Relaxed structures from a DFT study of interstitial Al at the Si core of the basal 90° Shockley partial in SiC (P63mc)

They can include metastable forms and reference structures, such as a clean host or a free molecule. Learned potentials proposed many of the starting structures, and made any amorphous part.

The defect in the dipole's cell (AlC448Si448, charge +3), relaxed in r2SCAN:
897
Lattice="19.5527 -20.1928 -1.5565 17.7566 20.1928 1.5522 0 0 12.3107" pbc="T T T"
C 8.891 -5.503 -0.066
C 17.582 -17.965 -0.013
Si 19.379 -17.341 -0.009
C 19.457 -15.449 -0.011
Si 15.946 -14.792 -0.012
Si 21.249 -14.824 -0.013
C 15.971 -12.905 -0.012
C 21.285 -12.921 -0.015
Si 14.211 -12.269 -0.015
Si 19.516 -12.288 -0.014
Si 24.855 -12.315 -0.023
C 14.206 -10.4 -0.015
C 19.522 -10.395 -0.014
C 24.867 -10.399 -0.018
Si 12.431 -9.786 -0.017
Si 17.744 -9.765 -0.014
Si 23.084 -9.763 -0.016
Si 28.436 -9.771 -0.021
C 12.412 -7.916 -0.022
C 17.721 -7.872 -0.014
C 23.075 -7.848 -0.015
C 28.445 -7.834 -0.015
Si 8.884 -7.349 -0.039
Si 14.171 -7.28 -0.015
Si 19.488 -7.244 -0.014
Si 24.855 -7.216 -0.017
Si 30.243 -7.222 -0.024
C 14.13 -5.405 -0.012
C 19.436 -5.351 -0.012
C 24.826 -5.297 -0.013
C 30.27 -5.302 -0.03
Si 10.645 -4.885 -0.022
Si 5.412 -4.81 -0.024
Si 15.872 -4.748 -0.01
Si 21.195 -4.713 -0.016
Si 26.615 -4.659 0
Si 32.095 -4.699 -0.016
C 10.654 -3.055 -0.012
C 5.493 -2.926 -0.021
C 15.773 -2.857 -0.003
C 21.083 -2.812 -0.017
C 32.177 -2.789 -0.021
C 26.564 -2.731 0.043
Si 13.984 -2.254 0
Si 3.795 -2.237 0.01
Si 19.254 -2.2 -0.01
Si 24.64 -2.135 -0.009
Si 30.408 -2.113 -0.038
C 13.783 -0.366 0.024
C 19.054 -0.313 -0.004
C 36.01 -0.304 0.002
C 4.058 -0.345 0.071
Si 5.936 0.243 0.121
Si 11.987 0.229 0.068
Si 27.19 0.514 0.291
Si 9.405 0.204 1.199
Si 25.002 0.588 1.32
C 8.074 -3.027 1.36
Si 27.755 -2.202 1.439
C 8.968 2.095 1.41
C 20.235 -17.979 1.533
C 22.122 -15.465 1.527
C 16.81 -15.431 1.527
Si 23.924 -14.853 1.519
Si 18.593 -14.806 1.526
C 13.328 -12.877 1.527
C 18.625 -12.911 1.525
C 23.955 -12.939 1.518
Si 16.862 -12.277 1.524
Si 22.181 -12.298 1.523
C 11.55 -10.408 1.523
C 16.861 -10.396 1.524
C 22.193 -10.394 1.524
C 27.542 -10.41 1.518
Si 9.774 -9.801 1.52
Si 15.087 -9.773 1.524
Si 20.409 -9.764 1.525
Si 25.763 -9.763 1.52
C 9.766 -7.941 1.508
C 15.063 -7.892 1.523
C 20.392 -7.862 1.526
C 25.765 -7.832 1.523
Si 11.53 -7.321 1.523
Si 16.823 -7.256 1.525
Si 22.165 -7.234 1.523
Si 27.553 -7.205 1.528
C 6.259 -5.455 1.513
C 11.51 -5.463 1.526
C 16.772 -5.371 1.528
C 22.119 -5.332 1.525
C 27.564 -5.261 1.533
Si 8.031 -4.874 1.454
Si 13.241 -4.785 1.526
Si 18.522 -4.729 1.527
Si 23.886 -4.695 1.518
Si 29.414 -4.694 1.526
C 2.892 -2.87 1.54
C 13.168 -2.896 1.538
C 18.41 -2.834 1.529
C 23.772 -2.786 1.52
C 29.509 -2.802 1.525
Si 6.375 -2.357 1.524
Si 11.395 -2.31 1.523
Si 16.602 -2.217 1.537
Si 21.919 -2.182 1.524
Si 33.126 -2.178 1.528
C 21.704 -0.293 1.527
C 33.347 -0.283 1.515
Si 19.877 0.334 1.537
Si 35.166 0.337 1.532
Si 29.879 0.39 1.546
C 14.38 2.178 1.546
C 19.72 2.222 1.536
C 24.905 2.403 1.545
Si 5.186 2.796 1.542
Si 10.751 2.756 1.512
Si 16.146 2.824 1.541
Si 21.451 2.877 1.525
Si 31.865 2.895 1.543
C 5.251 4.697 1.533
C 10.688 4.659 1.527
C 16.066 4.713 1.538
C 21.394 4.753 1.539
C 31.919 4.777 1.544
Si 7.059 5.305 1.505
Si 12.468 5.314 1.536
Si 17.832 5.359 1.538
Si 23.136 5.418 1.541
Si 28.431 5.466 1.544
C 7.079 7.229 1.523
C 12.445 7.226 1.537
C 17.799 7.252 1.539
C 23.118 7.287 1.542
C 28.426 7.322 1.541
Si 10.656 7.849 1.534
Si 16.011 7.871 1.539
Si 21.337 7.895 1.539
Si 26.654 7.927 1.541
C 10.66 9.77 1.538
C 16.009 9.765 1.541
C 21.33 9.767 1.539
C 26.645 9.779 1.534
Si 14.232 10.399 1.54
Si 19.558 10.399 1.54
Si 24.868 10.389 1.536
C 14.255 12.308 1.544
C 19.574 12.288 1.542
C 24.867 12.252 1.532
Si 16.045 12.928 1.544
Si 21.35 12.902 1.539
C 16.1 14.824 1.548
C 21.392 14.781 1.541
Si 17.899 15.449 1.548
C 11.155 -0.421 1.589
C 1.348 -0.317 1.552
C 16.389 -0.331 1.554
C 28.151 -0.344 1.581
Si 3.158 0.303 1.567
Si 14.563 0.286 1.579
C 3.356 2.194 1.55
C 30.068 2.282 1.559
Si 26.669 2.978 1.597
C 26.672 4.828 1.577
C 18.008 17.346 1.556
Si 16.264 17.993 1.554
C 6.747 -0.522 1.756
C 8.278 -0.526 2.469
Al 26.668 -0.452 2.831
Si 8.809 -2.356 2.903
Si 8.883 -7.335 3.042
C 8.88 -5.478 3.017
Si 10.618 -4.829 3.046
C 26.603 -2.593 3.042
Si 24.62 -2.18 3.042
C 24.501 -0.242 3.005
C 30.76 -0.242 3.048
Si 22.506 0.387 3.045
Si 7.943 2.718 2.969
C 7.955 4.642 3.023
C 17.58 -17.963 3.067
Si 19.377 -17.339 3.069
C 19.456 -15.447 3.066
Si 15.968 -14.769 3.068
Si 21.247 -14.822 3.064
C 15.982 -12.891 3.066
C 21.284 -12.919 3.062
Si 14.215 -12.269 3.067
Si 19.515 -12.287 3.064
Si 24.857 -12.316 3.055
C 14.208 -10.401 3.065
C 19.521 -10.395 3.064
C 24.869 -10.399 3.059
Si 12.434 -9.789 3.062
Si 17.743 -9.766 3.064
Si 23.087 -9.76 3.062
Si 28.436 -9.77 3.06
C 12.419 -7.925 3.057
C 17.72 -7.873 3.064
C 23.081 -7.84 3.063
C 28.445 -7.831 3.068
Si 14.173 -7.281 3.06
Si 19.487 -7.245 3.065
Si 24.863 -7.209 3.061
Si 30.244 -7.223 3.074
C 14.133 -5.406 3.061
C 19.435 -5.352 3.066
C 24.84 -5.27 3.06
C 30.271 -5.299 3.086
Si 5.412 -4.816 3.062
Si 15.871 -4.746 3.067
Si 21.194 -4.716 3.064
Si 32.1 -4.703 3.074
Si 26.631 -4.642 3.054
C 5.499 -2.939 3.071
C 10.576 -2.936 3.053
C 15.769 -2.853 3.074
C 21.078 -2.817 3.064
C 32.182 -2.799 3.083
Si 3.789 -2.247 3.079
Si 13.975 -2.247 3.082
Si 19.25 -2.201 3.069
Si 30.422 -2.122 3.078
C 13.697 -0.366 3.136
C 3.975 -0.349 3.109
C 19.044 -0.315 3.067
C 36.004 -0.302 3.078
Si 5.769 0.24 3.144
Si 0.512 0.322 3.094
Si 17.235 0.313 3.081
Si 32.56 0.367 3.059
C 6.071 2.131 3.065
C 11.661 2.12 3.083
C 17.067 2.205 3.077
C 22.345 2.254 3.074
C 32.715 2.257 3.076
Si 2.494 2.831 3.092
Si 13.449 2.783 3.086
Si 18.813 2.85 3.073
Si 34.501 2.874 3.075
Si 24.04 2.957 3.084
Si 29.317 3.03 3.079
C 13.377 4.681 3.077
C 18.739 4.732 3.076
C 24.026 4.811 3.094
C 29.305 4.862 3.086
Si 9.759 5.276 3.062
Si 15.153 5.336 3.078
Si 20.491 5.382 3.077
Si 25.772 5.47 3.09
Si 31.086 5.451 3.082
C 9.759 7.207 3.071
C 15.123 7.239 3.078
C 20.463 7.265 3.078
C 25.769 7.32 3.084
Si 7.98 7.857 3.065
Si 13.333 7.858 3.078
Si 18.68 7.882 3.078
Si 23.989 7.917 3.08
Si 29.315 7.929 3.079
C 13.334 9.766 3.08
C 18.673 9.766 3.079
C 23.984 9.774 3.076
Si 11.557 10.411 3.077
Si 16.899 10.4 3.079
Si 22.21 10.397 3.077
C 11.572 12.34 3.081
C 16.922 12.297 3.082
C 22.218 12.273 3.078
Si 13.373 12.945 3.081
Si 18.703 12.919 3.082
Si 23.992 12.873 3.071
C 18.757 14.808 3.085
C 13.416 14.851 3.084
Si 20.544 15.429 3.083
Si 15.231 15.465 3.086
C 15.33 17.366 3.091
Si 18.918 17.98 3.095
Si 11.816 0.22 3.184
C 27.53 2.398 3.198
Si 8.341 0.214 4.291
Si 27.996 1.086 4.397
C 8.06 -3.006 4.493
C 8.797 2.082 4.5
C 20.234 -17.977 4.608
C 22.122 -15.463 4.602
C 16.812 -15.431 4.607
Si 23.923 -14.851 4.594
Si 18.594 -14.806 4.607
C 13.324 -12.885 4.606
C 18.626 -12.911 4.604
C 23.955 -12.938 4.594
Si 16.863 -12.276 4.606
Si 22.181 -12.297 4.599
C 11.551 -10.408 4.601
C 16.862 -10.395 4.605
C 22.193 -10.393 4.6
C 27.54 -10.41 4.595
Si 9.775 -9.801 4.596
Si 15.087 -9.771 4.603
Si 20.41 -9.763 4.602
Si 25.763 -9.762 4.598
C 9.767 -7.943 4.581
C 15.063 -7.889 4.601
C 20.394 -7.859 4.603
C 25.763 -7.827 4.602
Si 11.529 -7.319 4.587
Si 16.823 -7.256 4.603
Si 22.169 -7.23 4.603
Si 27.546 -7.192 4.603
C 6.259 -5.461 4.595
C 11.508 -5.457 4.579
C 16.771 -5.371 4.605
C 22.127 -5.326 4.602
C 27.536 -5.224 4.612
Si 8.022 -4.865 4.553
Si 13.247 -4.797 4.6
Si 18.522 -4.729 4.605
Si 23.898 -4.687 4.607
Si 29.357 -4.63 4.611
C 2.895 -2.865 4.62
C 13.182 -2.918 4.61
C 18.409 -2.834 4.608
C 23.803 -2.77 4.602
C 29.355 -2.632 4.62
Si 11.414 -2.363 4.623
Si 6.379 -2.298 4.607
Si 16.603 -2.217 4.612
Si 21.926 -2.179 4.599
Si 33.142 -2.178 4.613
C 1.363 -0.317 4.641
C 16.402 -0.331 4.619
C 21.697 -0.293 4.572
C 33.36 -0.28 4.61
Si 14.588 0.288 4.636
Si 19.87 0.334 4.595
Si 35.172 0.34 4.617
Si 30.123 0.542 4.583
C 3.37 2.189 4.634
C 14.395 2.181 4.619
C 19.713 2.223 4.611
C 24.927 2.313 4.633
C 30.192 2.417 4.623
Si 10.682 2.684 4.596
Si 5.206 2.781 4.626
Si 16.153 2.827 4.617
Si 21.441 2.879 4.617
Si 31.944 2.964 4.619
C 10.655 4.619 4.607
C 5.258 4.688 4.613
C 16.071 4.715 4.615
C 21.39 4.755 4.616
C 31.955 4.824 4.62
Si 7.066 5.291 4.585
Si 12.451 5.294 4.613
Si 17.834 5.361 4.616
Si 23.128 5.433 4.623
Si 28.436 5.471 4.63
C 7.082 7.222 4.601
C 12.437 7.215 4.614
C 17.8 7.253 4.617
C 23.114 7.297 4.62
C 28.427 7.324 4.622
Si 10.654 7.85 4.611
Si 16.012 7.871 4.616
Si 21.334 7.899 4.618
Si 26.651 7.927 4.624
C 10.66 9.772 4.615
C 16.009 9.765 4.618
C 21.328 9.77 4.617
C 26.644 9.778 4.613
Si 14.232 10.401 4.617
Si 19.556 10.4 4.618
Si 24.868 10.393 4.614
C 14.255 12.31 4.62
C 19.573 12.288 4.62
C 24.868 12.258 4.609
Si 16.046 12.929 4.621
Si 21.348 12.902 4.618
C 16.1 14.825 4.624
C 21.391 14.78 4.619
Si 17.899 15.451 4.625
C 18.008 17.35 4.632
Si 16.262 17.994 4.63
Si 27.46 -2.133 4.717
C 6.596 -0.402 4.686
Si 3.186 0.298 4.667
Si 25.033 0.444 4.678
Si 26.588 3.086 4.653
C 26.651 4.887 4.654
C 11.024 -0.534 4.832
C 26.844 -0.248 4.848
C 9.483 -0.554 5.51
Si 8.975 -2.385 5.968
C 17.588 -17.964 6.147
Si 19.383 -17.34 6.149
C 19.46 -15.448 6.145
Si 15.95 -14.789 6.145
Si 21.25 -14.823 6.143
C 15.972 -12.903 6.143
C 21.286 -12.92 6.14
Si 14.211 -12.269 6.144
Si 19.516 -12.287 6.142
Si 24.855 -12.314 6.132
C 14.206 -10.4 6.141
C 19.522 -10.395 6.141
C 24.867 -10.398 6.136
Si 12.432 -9.785 6.14
Si 17.744 -9.764 6.142
Si 23.085 -9.761 6.14
Si 28.436 -9.769 6.134
C 12.412 -7.915 6.134
C 17.721 -7.872 6.142
C 23.077 -7.845 6.141
C 28.444 -7.829 6.138
Si 8.884 -7.349 6.118
Si 14.171 -7.28 6.141
Si 19.488 -7.244 6.142
Si 24.857 -7.212 6.143
Si 30.243 -7.219 6.135
C 8.891 -5.503 6.09
C 14.13 -5.405 6.143
C 19.436 -5.351 6.143
C 24.83 -5.288 6.147
C 30.269 -5.294 6.133
Si 10.645 -4.885 6.133
Si 5.412 -4.81 6.132
Si 15.872 -4.748 6.145
Si 21.196 -4.713 6.142
Si 32.098 -4.701 6.144
C 10.654 -3.055 6.143
C 5.493 -2.925 6.134
C 21.082 -2.812 6.139
C 32.18 -2.793 6.144
Si 19.253 -2.199 6.145
C 19.052 -0.312 6.146
C 24.196 -0.266 6.125
C 30.719 -0.232 6.144
Si 22.444 0.358 6.138
C 11.688 2.121 6.138
C 27.553 2.26 6.105
Si 7.954 2.722 6.088
Si 13.461 2.795 6.149
C 7.959 4.645 6.122
Si 9.76 5.28 6.141
C 9.76 7.21 6.148
Si 7.979 7.857 6.143
Si 26.617 -4.642 6.185
C 15.773 -2.857 6.152
C 26.565 -2.692 6.242
Si 13.985 -2.253 6.155
Si 3.794 -2.237 6.165
Si 24.631 -2.133 6.172
Si 30.414 -2.123 6.151
C 13.783 -0.366 6.179
C 4.058 -0.345 6.226
C 36.014 -0.303 6.152
Si 11.988 0.229 6.223
Si 0.508 0.324 6.168
Si 17.228 0.313 6.161
Si 32.557 0.371 6.156
C 6.101 2.141 6.182
C 17.063 2.204 6.158
C 22.331 2.249 6.151
C 32.716 2.26 6.162
Si 2.491 2.834 6.166
Si 18.811 2.846 6.156
Si 34.504 2.874 6.164
Si 24.028 2.963 6.163
Si 29.328 2.979 6.183
C 13.381 4.688 6.152
C 18.738 4.73 6.155
C 24.02 4.815 6.158
C 29.295 4.826 6.166
Si 15.156 5.339 6.153
Si 20.49 5.381 6.157
Si 31.081 5.438 6.16
Si 25.766 5.474 6.188
C 15.125 7.24 6.154
C 20.463 7.265 6.157
C 25.766 7.322 6.169
Si 13.334 7.857 6.152
Si 18.679 7.882 6.156
Si 23.988 7.918 6.161
Si 29.315 7.931 6.159
C 13.336 9.763 6.155
C 18.673 9.766 6.157
C 23.983 9.775 6.154
Si 11.559 10.406 6.156
Si 16.899 10.4 6.157
Si 22.209 10.397 6.156
C 11.579 12.327 6.16
C 16.921 12.298 6.159
C 22.218 12.272 6.155
Si 13.377 12.941 6.161
Si 18.703 12.92 6.159
Si 23.992 12.87 6.15
C 13.424 14.845 6.165
C 18.757 14.81 6.162
Si 20.544 15.432 6.161
Si 15.236 15.463 6.165
C 15.34 17.364 6.17
Si 18.92 17.98 6.174
Si 5.936 0.243 6.277
Si 27.095 0.468 6.673
Si 9.405 0.204 7.354
C 8.074 -3.027 7.515
Si 8.031 -4.875 7.61
Si 25 0.532 7.595
C 8.968 2.095 7.566
C 20.237 -17.98 7.691
C 22.123 -15.465 7.683
C 16.809 -15.432 7.683
Si 23.924 -14.853 7.675
Si 18.591 -14.806 7.682
C 13.327 -12.883 7.682
C 18.625 -12.911 7.68
C 23.955 -12.939 7.673
Si 16.861 -12.279 7.681
Si 22.181 -12.298 7.678
C 11.55 -10.411 7.679
C 16.861 -10.397 7.68
C 22.192 -10.395 7.678
C 27.542 -10.41 7.672
Si 9.775 -9.802 7.677
Si 15.087 -9.774 7.68
Si 20.409 -9.765 7.68
Si 25.762 -9.763 7.676
C 9.766 -7.942 7.664
C 15.064 -7.893 7.678
C 20.392 -7.862 7.681
C 25.764 -7.834 7.679
Si 11.53 -7.321 7.678
Si 16.823 -7.256 7.681
Si 22.165 -7.233 7.681
Si 27.553 -7.203 7.684
C 6.259 -5.455 7.669
C 11.51 -5.463 7.681
C 16.772 -5.371 7.683
C 22.117 -5.333 7.681
C 27.562 -5.273 7.693
Si 13.241 -4.785 7.681
Si 18.522 -4.728 7.683
Si 23.886 -4.69 7.685
Si 29.396 -4.673 7.687
C 2.893 -2.871 7.695
C 13.168 -2.896 7.693
C 18.41 -2.833 7.685
C 23.77 -2.788 7.684
C 29.467 -2.768 7.693
Si 6.375 -2.357 7.679
Si 11.395 -2.31 7.678
Si 16.603 -2.216 7.692
Si 21.922 -2.181 7.685
Si 33.138 -2.179 7.69
C 11.155 -0.421 7.744
C 1.348 -0.316 7.707
C 16.389 -0.331 7.709
C 21.67 -0.296 7.684
C 33.386 -0.285 7.68
Si 3.158 0.303 7.723
Si 14.563 0.286 7.734
Si 19.868 0.331 7.694
Si 35.186 0.337 7.692
Si 29.961 0.395 7.704
C 3.356 2.195 7.706
C 14.379 2.178 7.702
C 19.715 2.221 7.694
C 30.089 2.288 7.716
C 24.91 2.383 7.69
Si 5.186 2.796 7.698
Si 10.751 2.756 7.667
Si 16.145 2.824 7.697
Si 21.446 2.875 7.695
Si 31.881 2.901 7.705
Si 26.657 2.977 7.746
C 5.251 4.698 7.688
C 10.688 4.66 7.683
C 16.066 4.713 7.694
C 21.391 4.753 7.697
C 26.676 4.82 7.703
C 31.925 4.781 7.699
Si 7.059 5.305 7.661
Si 12.468 5.314 7.691
Si 17.831 5.359 7.694
Si 23.133 5.419 7.706
Si 28.434 5.466 7.705
C 7.079 7.229 7.678
C 12.445 7.226 7.692
C 17.798 7.252 7.695
C 23.116 7.287 7.699
C 28.425 7.321 7.695
Si 10.655 7.849 7.689
Si 16.011 7.871 7.695
Si 21.336 7.896 7.697
Si 26.653 7.928 7.702
C 10.659 9.771 7.693
C 16.009 9.765 7.696
C 21.329 9.768 7.695
C 26.645 9.78 7.692
Si 14.232 10.399 7.696
Si 19.557 10.4 7.696
Si 24.868 10.39 7.693
C 14.255 12.307 7.699
C 19.574 12.288 7.697
C 24.867 12.252 7.688
Si 16.046 12.927 7.699
Si 21.349 12.902 7.695
C 16.101 14.823 7.703
C 21.392 14.781 7.696
Si 17.899 15.449 7.703
C 18.01 17.346 7.71
Si 16.267 17.994 7.709
Si 27.678 -2.129 7.772
C 6.747 -0.522 7.912
C 28.182 -0.264 7.911
C 8.278 -0.526 8.625
Si 8.809 -2.356 9.058
Si 7.943 2.718 9.124
C 17.577 -17.964 9.225
Si 19.375 -17.34 9.226
C 19.454 -15.448 9.222
Si 15.956 -14.779 9.222
Si 21.246 -14.823 9.22
C 15.978 -12.897 9.221
C 21.284 -12.92 9.217
Si 14.212 -12.273 9.222
Si 19.514 -12.288 9.22
Si 24.857 -12.317 9.21
C 14.208 -10.404 9.22
C 19.521 -10.396 9.219
C 24.868 -10.401 9.214
Si 12.434 -9.791 9.217
Si 17.743 -9.767 9.22
Si 23.085 -9.763 9.217
Si 28.437 -9.771 9.214
C 12.419 -7.926 9.212
C 17.72 -7.874 9.22
C 23.077 -7.848 9.218
C 28.447 -7.838 9.221
Si 8.883 -7.336 9.198
Si 14.173 -7.282 9.216
Si 19.487 -7.245 9.22
Si 24.858 -7.214 9.218
Si 30.241 -7.219 9.227
C 8.88 -5.479 9.172
C 14.133 -5.406 9.216
C 19.433 -5.353 9.222
C 24.831 -5.295 9.217
C 30.269 -5.295 9.237
Si 5.412 -4.816 9.218
Si 10.618 -4.829 9.202
Si 15.871 -4.746 9.222
Si 21.193 -4.715 9.22
Si 32.099 -4.705 9.229
Si 26.62 -4.644 9.22
C 5.499 -2.94 9.226
C 10.576 -2.936 9.208
C 15.77 -2.853 9.229
C 21.076 -2.819 9.221
C 32.191 -2.805 9.236
C 26.568 -2.703 9.214
Si 3.789 -2.247 9.235
Si 13.976 -2.247 9.237
Si 19.251 -2.201 9.225
Si 24.672 -2.137 9.193
Si 30.43 -2.12 9.234
C 19.036 -0.316 9.225
C 24.369 -0.251 9.157
C 36.012 -0.303 9.24
C 30.826 -0.249 9.195
Si 17.233 0.313 9.238
Si 22.514 0.361 9.203
Si 32.581 0.361 9.222
C 6.071 2.131 9.221
C 11.661 2.12 9.238
C 17.065 2.205 9.234
C 22.35 2.247 9.227
C 32.714 2.254 9.237
Si 2.495 2.831 9.248
Si 13.449 2.783 9.241
Si 18.811 2.848 9.231
Si 34.497 2.874 9.236
Si 29.287 3.004 9.25
C 7.955 4.641 9.178
C 13.376 4.681 9.232
C 18.738 4.732 9.232
C 24.03 4.801 9.247
C 29.302 4.848 9.236
Si 9.759 5.276 9.217
Si 15.153 5.336 9.234
Si 20.49 5.381 9.234
Si 31.078 5.442 9.238
C 9.759 7.207 9.226
C 15.123 7.239 9.234
C 20.462 7.265 9.234
C 25.774 7.3 9.238
Si 7.98 7.857 9.22
Si 13.333 7.858 9.233
Si 18.68 7.882 9.234
Si 23.994 7.909 9.236
Si 29.314 7.924 9.236
C 13.334 9.766 9.235
C 18.674 9.766 9.234
C 23.987 9.769 9.231
Si 11.557 10.412 9.233
Si 16.9 10.399 9.235
Si 22.212 10.394 9.233
C 11.573 12.34 9.236
C 16.922 12.297 9.237
C 22.219 12.271 9.233
Si 13.374 12.944 9.237
Si 18.703 12.919 9.237
Si 23.992 12.872 9.226
C 13.419 14.847 9.24
C 18.758 14.808 9.24
Si 20.544 15.429 9.238
Si 15.234 15.462 9.242
C 15.339 17.362 9.246
Si 18.919 17.98 9.25
C 13.698 -0.366 9.292
C 3.975 -0.349 9.265
Si 5.769 0.241 9.3
Si 11.817 0.22 9.34
Si 0.516 0.322 9.253
C 27.532 2.359 9.277
Si 24.058 2.941 9.252
Si 25.784 5.439 9.255
Si 27.888 0.553 9.613
Si 8.341 0.214 10.446
C 8.059 -3.006 10.649
Si 23.923 -14.851 10.75
C 23.955 -12.939 10.749
Si 9.775 -9.804 10.749
C 9.767 -7.945 10.736
Si 11.529 -7.32 10.741
C 6.259 -5.462 10.75
C 11.508 -5.458 10.734
Si 8.022 -4.866 10.709
C 23.806 -2.774 10.747
C 21.676 -0.297 10.731
Si 25.095 0.389 10.726
Si 29.983 0.534 10.653
C 8.797 2.082 10.655
Si 7.066 5.291 10.74
C 20.233 -17.978 10.763
C 22.121 -15.464 10.757
C 16.805 -15.435 10.761
Si 18.589 -14.808 10.761
C 13.323 -12.891 10.761
C 18.624 -12.913 10.759
Si 16.86 -12.279 10.76
Si 22.181 -12.298 10.755
C 11.551 -10.411 10.756
C 16.861 -10.397 10.759
C 22.192 -10.396 10.756
C 27.541 -10.412 10.75
Si 15.086 -9.772 10.757
Si 20.41 -9.764 10.757
Si 25.762 -9.764 10.753
C 15.063 -7.89 10.757
C 20.393 -7.861 10.758
C 25.763 -7.835 10.757
Si 16.823 -7.256 10.758
Si 22.167 -7.232 10.757
Si 27.548 -7.199 10.758
C 16.771 -5.371 10.761
C 22.124 -5.328 10.758
C 27.54 -5.26 10.765
Si 13.247 -4.797 10.755
Si 18.521 -4.729 10.761
Si 23.897 -4.685 10.752
Si 29.347 -4.623 10.759
C 2.895 -2.865 10.776
C 13.182 -2.918 10.765
C 18.409 -2.834 10.764
C 29.34 -2.634 10.761
Si 11.414 -2.363 10.778
Si 6.379 -2.298 10.762
Si 16.604 -2.217 10.769
Si 21.936 -2.179 10.751
Si 33.146 -2.177 10.765
Si 27.385 -2.088 10.794
C 6.596 -0.402 10.841
C 1.364 -0.317 10.8
C 16.402 -0.331 10.777
C 33.365 -0.283 10.775
Si 3.186 0.298 10.823
Si 14.588 0.288 10.793
Si 19.87 0.33 10.753
Si 35.17 0.338 10.779
C 3.371 2.189 10.79
C 14.395 2.18 10.775
C 19.716 2.221 10.767
C 24.953 2.283 10.775
C 30.139 2.385 10.778
Si 10.681 2.684 10.751
Si 5.206 2.781 10.782
Si 16.153 2.827 10.772
Si 21.449 2.874 10.764
Si 31.898 2.939 10.776
Si 26.662 2.974 10.813
C 10.655 4.619 10.762
C 5.258 4.687 10.768
C 16.07 4.715 10.771
C 21.393 4.753 10.77
C 26.666 4.824 10.797
C 31.94 4.807 10.775
Si 12.451 5.294 10.768
Si 17.833 5.36 10.771
Si 23.134 5.427 10.774
Si 28.43 5.452 10.784
C 7.082 7.221 10.756
C 12.437 7.214 10.77
C 17.799 7.253 10.772
C 23.116 7.292 10.774
C 28.428 7.312 10.776
Si 10.654 7.849 10.766
Si 16.012 7.871 10.772
Si 21.337 7.897 10.773
Si 26.655 7.916 10.777
C 10.66 9.769 10.77
C 16.009 9.765 10.773
C 21.329 9.768 10.772
C 26.644 9.771 10.767
Si 14.233 10.401 10.773
Si 19.557 10.399 10.773
Si 24.87 10.389 10.769
C 14.255 12.309 10.775
C 19.574 12.287 10.775
C 24.869 12.255 10.764
Si 16.046 12.928 10.776
Si 21.349 12.9 10.773
C 16.101 14.823 10.78
C 21.391 14.779 10.775
Si 17.9 15.45 10.78
C 18.011 17.348 10.788
Si 16.267 17.993 10.787
C 26.853 -0.251 10.913
C 11.024 -0.534 10.988
C 9.483 -0.554 11.665
Si 8.975 -2.385 12.123
C 24.215 -0.272 12.229
Si 7.954 2.722 12.243
C 30.644 -0.216 12.265
Si 0.506 0.323 12.326
Si 17.23 0.313 12.319
Si 22.463 0.355 12.266
Si 32.503 0.372 12.29
C 6.101 2.141 12.337
C 11.688 2.121 12.294
C 17.065 2.204 12.314
C 22.344 2.248 12.3
C 32.697 2.256 12.314
Si 2.491 2.833 12.322
Si 13.461 2.795 12.305
Si 18.813 2.846 12.308
Si 29.272 2.949 12.327
Si 34.489 2.87 12.315
Si 24.051 2.957 12.288
C 7.959 4.645 12.278
C 13.381 4.688 12.307
C 18.739 4.73 12.31
C 24.028 4.809 12.307
C 29.29 4.814 12.324
Si 9.76 5.28 12.296
Si 15.156 5.339 12.308
Si 20.492 5.38 12.309
Si 25.785 5.443 12.33
Si 31.068 5.428 12.314
C 9.76 7.209 12.304
C 15.125 7.24 12.31
C 20.464 7.264 12.311
C 25.773 7.303 12.32
Si 7.98 7.857 12.298
Si 13.334 7.856 12.308
Si 18.68 7.882 12.311
Si 23.994 7.909 12.313
Si 29.314 7.925 12.312
C 13.336 9.763 12.31
C 18.674 9.766 12.312
C 23.986 9.77 12.309
Si 11.559 10.406 12.309
Si 16.899 10.399 12.313
Si 22.212 10.394 12.31
C 11.579 12.325 12.312
C 16.921 12.297 12.315
C 22.219 12.27 12.31
Si 13.376 12.941 12.316
Si 18.703 12.919 12.315
Si 23.993 12.869 12.305
C 13.424 14.844 12.32
C 18.757 14.809 12.318
Si 20.544 15.431 12.317
Si 15.235 15.462 12.32
C 15.344 17.362 12.324
Si 18.92 17.98 12.331
C 27.508 2.333 12.373
